Relaxed structures: amorphous Ti46Nb32Ta22 oxide

A learned potential made each cell by melting and quenching, and DFT then relaxed it at 0 K.

A cell of the glass, with its volume free (Nb9O68Ta7Ti14), relaxed in r2SCAN+rVV10:
98
Lattice="11.1687 0 0 0 11.1687 0 0 0 11.1687" pbc="T T T"
O 1.463 9.805 0.089
Ti 3.018 8.751 0.151
O 8.329 6.42 0.483
O 2.216 5.186 0.573
O 10.895 1.338 1.111
O 4.348 3.722 1.247
O 6.746 4.436 1.427
O 2.162 0.979 1.47
O 8.835 2.891 1.481
O 6.592 8.651 1.481
O 10.181 9.583 1.506
Ta 8.837 4.997 1.674
O 3.26 8.109 1.84
Nb 2.816 4.593 2.191
O 10.398 5.702 2.467
O 1.417 3.408 2.625
O 8.723 0.245 2.722
Ta 0.796 1.623 2.829
O 6.536 2.177 2.859
O 4.356 5.692 2.919
O 7.709 6.288 2.9
Ti 5.631 3.711 2.963
Ti 6.899 7.919 3.107
Ta 8.449 2.015 3.204
O 1.887 6.1 3.243
Ta 9.833 9.875 3.393
O 8.537 4.108 3.522
O 0.54 10.835 3.495
O 10.382 2.148 3.642
O 3.939 3.072 3.568
Nb 3.459 7.335 3.55
O 8.241 8.949 3.684
O 10.884 8.274 3.824
O 5.169 8.245 3.932
Ti 0.016 6.524 3.973
O 2.421 8.852 4.371
O 1.914 1.427 4.473
O 6.225 4.189 4.679
Nb 7.975 5.464 4.886
O 9.702 6.094 4.997
Nb 1.83 10.475 4.991
O 8.056 1.929 5.132
O 6.971 7.067 5.117
O 9.628 10.798 5.133
Ta 3.523 2.238 5.307
O 3.564 0.032 5.473
O 3.794 6.777 5.491
O 5.321 1.765 5.722
O 3.057 4.065 5.737
O 1.002 6.242 5.666
Ti 5.291 7.663 5.908
O 6.819 10.55 5.885
Nb 8.322 0.316 6.29
Ti 6.775 3.051 6.306
O 7.968 4.435 6.478
O 0.913 10.146 6.515
Ti 5.118 10.951 6.633
Nb 1.989 5.217 6.797
O 4.773 9.17 6.754
O 2.922 1.922 7.137
O 0.905 3.743 7.204
O 6.025 6.716 7.388
O 7.513 1.724 7.514
O 5.549 3.76 7.545
O 0.154 1.174 7.783
O 9.129 10.634 7.784
O 3.52 5.754 8.009
Ti 10.903 10.636 8.075
O 5.432 0.378 8.255
Ta 1.621 2.351 8.421
Nb 5.388 5.37 8.419
O 1.139 5.929 8.613
O 9.201 6.55 8.739
O 11.048 8.791 8.742
Ti 10.906 7.009 9.059
Ti 6.77 1.21 9.372
O 2.445 3.755 9.379
O 2.358 0.848 9.592
O 6.853 5.124 9.751
O 8.546 1.979 9.906
Ti 2.618 5.551 9.915
O 6.325 7.804 9.878
Ti 7.859 6.779 9.99
O 10.747 10.936 10.041
O 0.411 2.317 10.141
O 4.484 5.239 10.241
O 2.779 7.405 10.206
O 5.863 2.483 10.307
O 6.957 10.952 10.408
O 8.628 8.773 10.451
O 10.993 7.35 10.841
Nb 10.345 9.153 10.875
Ti 6.328 9.28 10.943
O 4.534 9.625 10.943
Nb 9.866 2.593 10.972
Ta 1.243 0.568 11.052
Ti 5.682 4.059 11.145
O 9.837 4.436 11.105

A cell of the glass, with its volume free (Nb10O68Ta6Ti14), relaxed in r2SCAN+rVV10:
98
Lattice="10.8875 0 0 0 10.8875 0 0 0 10.8875" pbc="T T T"
O 4.437 9.456 0.2
Ti 4.792 0.33 0.621
O 8.885 1.836 0.585
O 7.335 4.091 0.732
O 0.28 9.666 0.822
O 2.904 5.487 0.932
O 5.315 2.183 1.183
Ti 9.607 3.348 1.314
O 9.945 5.3 1.3
Ta 1.571 1.631 1.698
O 3.165 0.506 1.816
O 5.538 7.358 1.785
O 2.784 3.077 2.025
O 0.166 2.942 2.244
Ta 6.519 3.063 2.206
O 0.494 7.502 2.297
O 7.419 1.229 2.512
O 5.298 4.712 2.501
O 5.378 10.403 2.477
Nb 3.311 4.799 2.611
Nb 0.456 9.479 2.701
O 8.946 9.527 2.684
Ti 10.856 5.934 2.754
O 0.622 0.475 2.9
O 8.47 3.531 2.936
Nb 7.265 10.406 3.049
O 2.267 9.353 3.219
O 1.494 5.065 3.423
Ti 3.758 10.398 3.522
Nb 5.72 6.586 3.55
O 7.016 8.135 3.601
O 3.884 6.417 3.681
O 9.411 6.285 3.808
O 5.826 2.634 3.948
Ti 8.821 8.001 4.035
O 7.015 5.303 4.366
O 10.551 8.932 4.449
O 3.328 3.703 4.522
Ti 8.613 4.065 4.707
O 4.56 9.306 4.738
O 3.514 0.908 4.779
O 7.299 10.676 4.849
Ti 1.476 3.765 4.955
O 10.412 4.191 4.983
Ta 4.727 2.527 5.445
O 1.255 2.022 5.456
O 8.243 2.553 5.644
O 5.601 6.997 5.615
O 8.646 8.098 5.8
O 5.528 4.106 6.25
Ti 7.684 0.924 6.304
O 9.371 10.783 6.326
O 5.911 1.363 6.371
O 1.474 4.843 6.365
O 8.568 5.233 6.444
Nb 6.566 5.633 6.429
Nb 10.195 9.172 6.427
Ta 2.195 0.711 6.531
Ti 4.621 9.024 6.525
O 1.071 10.108 6.451
O 0.415 7.254 6.676
O 3.502 2.401 7.018
Nb 10.531 5.113 6.967
O 3.249 7.914 7.053
O 3.727 10.524 7.063
O 6.259 8.948 7.402
O 10.548 3.531 7.79
Nb 1.799 7.284 8.014
O 7.541 0.218 8.155
O 6.346 5.711 8.234
O 9.339 8.739 8.175
O 1.658 1.43 8.259
O 2.592 5.644 8.513
Ti 7.583 9.231 8.619
O 0.041 5.93 8.716
O 9.822 1.302 9.031
Nb 3.417 2.452 8.965
O 1.057 8.593 9.125
Ti 0.25 2.377 9.318
O 7.219 2.701 9.312
O 4.746 3.806 9.252
O 8.34 5.389 9.574
Ta 6.678 4.465 9.818
O 2.268 3.55 9.865
O 3.648 7.233 9.913
O 3.96 1.042 9.984
Ta 8.051 1.028 9.965
Ti 3.542 5.308 10.038
O 6.747 8.214 9.951
Ti 10.377 9.035 10.167
O 8.768 10.056 10.192
Ti 9.935 5.662 10.254
O 10.381 3.746 10.416
O 5.376 5.65 10.684
O 9.87 7.463 10.717
O 6.524 0.278 10.836
O 0.991 1.453 10.871
Nb 5.185 7.774 10.872

A cell of the glass, with its volume free (Nb9O68Ta7Ti14), relaxed in r2SCAN+rVV10:
98
Lattice="10.6859 0 0 0 10.6859 0 0 0 10.6859" pbc="T T T"
O 5.435 2.566 0.055
Ti 2.859 5.392 0.112
O 2.634 3.258 0.315
O 4.196 9.494 0.291
Nb 1.068 2.303 0.478
O 10.626 7.053 0.545
O 6.662 7.384 0.708
O 6.478 10.574 0.683
O 9.142 4.971 1.038
O 3.781 1.054 1.123
O 4.514 4.815 1.06
O 1.216 0.792 1.545
O 8.469 2.088 1.492
Ti 4.264 2.872 1.596
Ti 10.611 8.555 1.596
O 1.891 5.378 1.656
Ti 5.987 5.719 1.656
Ti 5.469 8.935 1.671
O 9.291 10.008 1.882
Nb 7.831 0.324 2.034
O 0.292 3.17 2.069
O 1.604 8.882 2.133
Ti 2.6 10.418 2.192
Ta 9.043 3.685 2.406
O 4.99 7.235 2.364
O 7.264 4.565 2.545
O 5.436 2.315 2.781
O 4.201 9.525 2.901
O 6.743 9.485 2.879
O 9.778 7.656 3.027
O 3.109 3.248 3.191
Ta 1.502 4.426 3.315
O 5.25 5.208 3.546
O 10.198 4.888 3.6
O 2.558 0.242 3.935
O 7.714 0.86 3.858
O 7.166 6.809 3.897
O 8.466 3.185 4.224
O 1.889 5.931 4.287
Ti 5.284 6.943 4.254
Ti 4.583 2.319 4.508
Ti 6.894 4.588 4.483
Ta 8.894 7.266 4.63
O 5.099 0.558 4.796
O 3.628 7.597 4.772
O 0.939 3.401 4.949
O 8.463 9.092 4.89
Ta 3.66 9.647 4.934
Nb 6.946 10.2 4.951
O 5.586 8.825 5.134
O 5.921 3.244 5.248
O 8.435 5.291 5.374
Ta 9.9 3.893 5.521
O 10.63 6.997 5.572
O 1.882 8.952 5.593
Ta 1.946 7.105 5.841
O 5.698 5.882 5.888
O 3.367 2.374 5.987
O 3.034 5.306 6.496
O 9.598 2.33 6.567
O 8.356 7.315 6.688
O 3.566 10.485 6.685
O 7.215 10.613 6.778
O 10.372 4.806 7.182
O 0.895 0.564 7.309
Nb 2.652 1.327 7.326
Ti 9.826 6.837 7.448
O 3.684 7.529 7.419
Nb 4.716 5.706 7.481
O 1.267 6.657 7.612
O 1.393 3.004 7.903
O 10.289 8.567 7.934
O 5.848 4.161 7.995
Ti 1.814 4.845 7.952
Nb 10.174 2.267 8.386
Ti 7.435 10.443 8.526
O 9.247 0.465 8.688
O 8.41 3.11 8.781
O 5.669 6.898 8.754
O 3.491 4.868 8.876
O 2.251 9.39 8.933
O 5.285 9.815 8.852
Ta 0.341 9.956 8.865
O 3.65 1.343 8.955
O 6.568 1.282 9.131
Nb 3.843 8.468 9.096
O 8.969 6.25 9.173
O 7.702 8.761 9.264
Nb 6.706 3.411 9.442
O 0.766 1.171 9.646
O 1.266 5.294 9.735
Ti 7.259 7.077 9.684
O 10.445 3.34 10.091
Nb 4.915 0.619 10.204
O 3.398 7.101 10.336
Ti 10.196 5.562 10.423
O 6.802 4.969 10.488
O 0.005 9.466 10.574

A cell of the glass, with its volume free (Nb10O68Ta6Ti14), relaxed in r2SCAN+rVV10:
98
Lattice="10.7338 0 0 0 10.7338 0 0 0 10.7338" pbc="T T T"
O 0.358 10.393 0.057
O 3.509 4.917 0.469
Nb 0.227 1.483 0.564
Ti 5.602 4.241 0.742
O 8.23 1.192 0.806
O 1.081 4.832 0.862
O 1.915 2.075 1.033
O 9.634 3.163 0.971
O 4.287 8.848 1.006
Ta 7.347 10.374 1.327
Ti 4.022 0.961 1.52
Nb 10.056 4.946 1.461
Nb 3.824 6.89 1.583
O 5.422 5.876 1.664
O 1.912 7.435 1.669
O 6.654 3.121 1.786
O 5.704 0.496 2.034
O 4.213 2.81 1.973
Nb 2.393 3.948 2.053
O 7.742 8.684 2.189
O 10.295 1.293 2.312
Ti 8.448 2.387 2.377
O 9.904 6.705 2.594
O 2.998 0.22 2.879
O 8.748 4.36 2.934
O 3.077 5.375 2.91
Ti 0.695 7.802 2.926
O 0.656 3.903 3.042
O 8.166 0.379 3.125
O 10.713 9.482 3.079
O 4.177 7.678 3.303
Ti 8.229 7.435 3.432
Ti 5.583 2.71 3.543
O 6.56 6.835 3.839
Ta 9.917 0.213 3.956
O 2.669 2.944 4.041
O 7.279 2.693 4.057
O 9.574 2.291 4.36
Ti 2.817 1.016 4.466
O 5.07 4.14 4.471
O 0.948 1.047 4.572
O 1.253 7.506 4.562
O 4.748 1.438 4.694
Ti 0.675 3.063 4.758
O 8.755 8.366 4.842
Nb 5.16 7.462 4.907
Nb 8.55 4.085 4.977
O 8.367 5.911 5.243
O 5.09 9.271 5.318
O 1.806 5.153 5.394
Ta 3.469 4.26 5.602
O 10.286 4.266 5.581
O 3.954 6.263 5.753
O 9.414 10.698 5.756
O 6.956 0.649 5.909
O 3.125 0.141 6.108
Nb 5.258 0.182 6.347
O 1.935 2.92 6.32
Ta 1.6 6.834 6.361
Ti 8.403 7.415 6.482
O 6.675 7.464 6.471
O 7.951 3.153 6.56
O 2.364 8.496 6.749
Nb 8.585 1.354 6.806
O 10.378 1.999 6.964
O 10.587 6.922 7.023
O 4.034 4.016 7.318
Ti 2.207 10.107 7.624
O 4.89 1.45 7.715
O 5.72 9.739 7.942
O 0.413 10.039 8
Ta 0.986 2.733 8.103
O 8.427 6.032 8.059
O 2.372 6.069 8.077
O 8.71 8.732 8.059
O 8.123 0.619 8.435
O 2.242 1.217 8.393
O 0.163 4.487 8.379
O 5.329 5.73 8.353
Ti 10.138 6.002 8.823
Ti 7.308 9.682 8.905
O 3.17 9.469 9.036
Ti 3.891 2.089 9.08
Ta 3.652 5.168 9.119
Ti 6.864 6.141 9.092
O 2.485 3.53 9.182
Nb 10.222 9.285 9.452
O 10.634 2.098 9.562
O 0.17 7.629 9.625
O 6.452 7.87 9.552
O 4.917 3.475 9.825
Nb 4.674 8.825 9.94
O 3.978 7.004 10.135
O 4.006 0.877 10.457
O 6.902 5.017 10.476
O 8.558 9.547 10.481
O 6.176 10.125 10.466
O 9.479 5.715 10.586

A cell of the glass, with its volume free (Nb9O68Ta7Ti14), relaxed in r2SCAN+rVV10:
98
Lattice="10.8997 0 0 0 10.8997 0 0 0 10.8997" pbc="T T T"
O 5.757 8.032 0.024
Ta 4.644 9.524 0.129
Nb 4.551 5.009 0.154
O 5.715 0.219 0.45
O 3.464 6.523 0.405
Ti 7.095 6.837 0.542
O 1.534 3.657 0.615
O 8.624 0.6 0.821
O 8.438 5.319 0.773
Ta 1.585 6.526 0.948
O 7.418 2.858 1.041
Nb 10.396 0.263 1.268
O 4.342 3.514 1.286
O 10.827 5.497 1.282
O 6.087 5.518 1.488
O 3.645 9.362 1.624
O 10.787 2.058 1.738
O 7.951 7.879 1.714
O 1.253 8.165 1.73
O 1.424 10.802 2.149
Ti 7.649 4.265 2.165
Nb 0.596 3.786 2.257
O 2.118 5.476 2.449
O 9.851 9.905 2.532
O 4.048 1.162 2.82
O 9.51 4.007 2.854
O 2.148 2.811 3.044
Nb 4.445 3.02 3.108
Ti 8.979 8.411 3.102
Ti 2.11 9.033 3.129
O 6.299 3.312 3.313
Ti 1.922 1.006 3.449
O 10.009 7.001 3.59
O 5.38 9.167 3.644
O 7.793 5.375 3.886
O 2.898 7.536 3.931
O 6.553 0.72 4.067
O 3.772 4.453 4.169
O 0.638 4.712 4.164
Ti 9.69 5.346 4.226
Nb 4.867 10.808 4.21
O 0.306 1.108 4.321
O 7.857 8.851 4.419
O 0.81 9.11 4.426
O 2.87 10.541 4.358
Ta 2.245 5.864 4.561
O 8.652 2.066 5.02
O 4.72 2.193 5.067
Ti 6.794 2.143 5.244
O 5.766 6.809 5.219
Ti 6.284 8.534 5.254
Ti 7.108 5.669 5.634
O 1.05 6.892 5.735
Nb 10.001 1.013 5.76
O 9.479 4.561 5.923
O 5.181 10.051 6.009
O 2.248 2.505 6.144
Ti 3.711 3.58 6.074
O 6.608 3.898 6.102
O 8.494 6.841 6.076
O 3.026 5.306 6.201
Nb 1.262 8.7 6.299
O 8.938 10.536 6.444
O 0.809 10.786 6.665
O 6.815 1.193 6.824
O 3.011 8.734 6.815
O 10.536 2.18 7.133
O 6.964 8.631 7.083
Ti 1.688 1.344 7.424
O 4.638 3.497 7.608
Nb 9.996 4.133 7.64
O 6.82 5.874 7.623
O 3.345 0.575 7.674
O 0.965 4.361 7.808
Ti 8.096 7.235 7.846
Ti 4.113 9.928 7.842
Nb 7.431 10.532 7.783
O 0.43 8.517 7.993
O 8.234 3.549 8.231
Ta 6.373 3.964 8.26
O 9.691 6.005 8.301
O 8.74 9.025 8.704
O 5.754 10.219 8.711
O 1.55 2.046 9.116
O 8.04 0.64 9.239
Ti 10.392 9.024 9.453
O 6.186 2.543 9.576
Ta 1.543 3.887 9.612
O 3.466 9.428 9.569
O 3.387 4.308 9.721
O 10.315 4.004 9.813
O 5.913 5.15 9.781
O 8.087 6.812 9.842
O 1.113 5.885 10.038
Ta 9.816 5.819 10.346
O 10.888 10.482 10.471
O 10.451 7.668 10.65
Ta 7.091 1.374 10.777
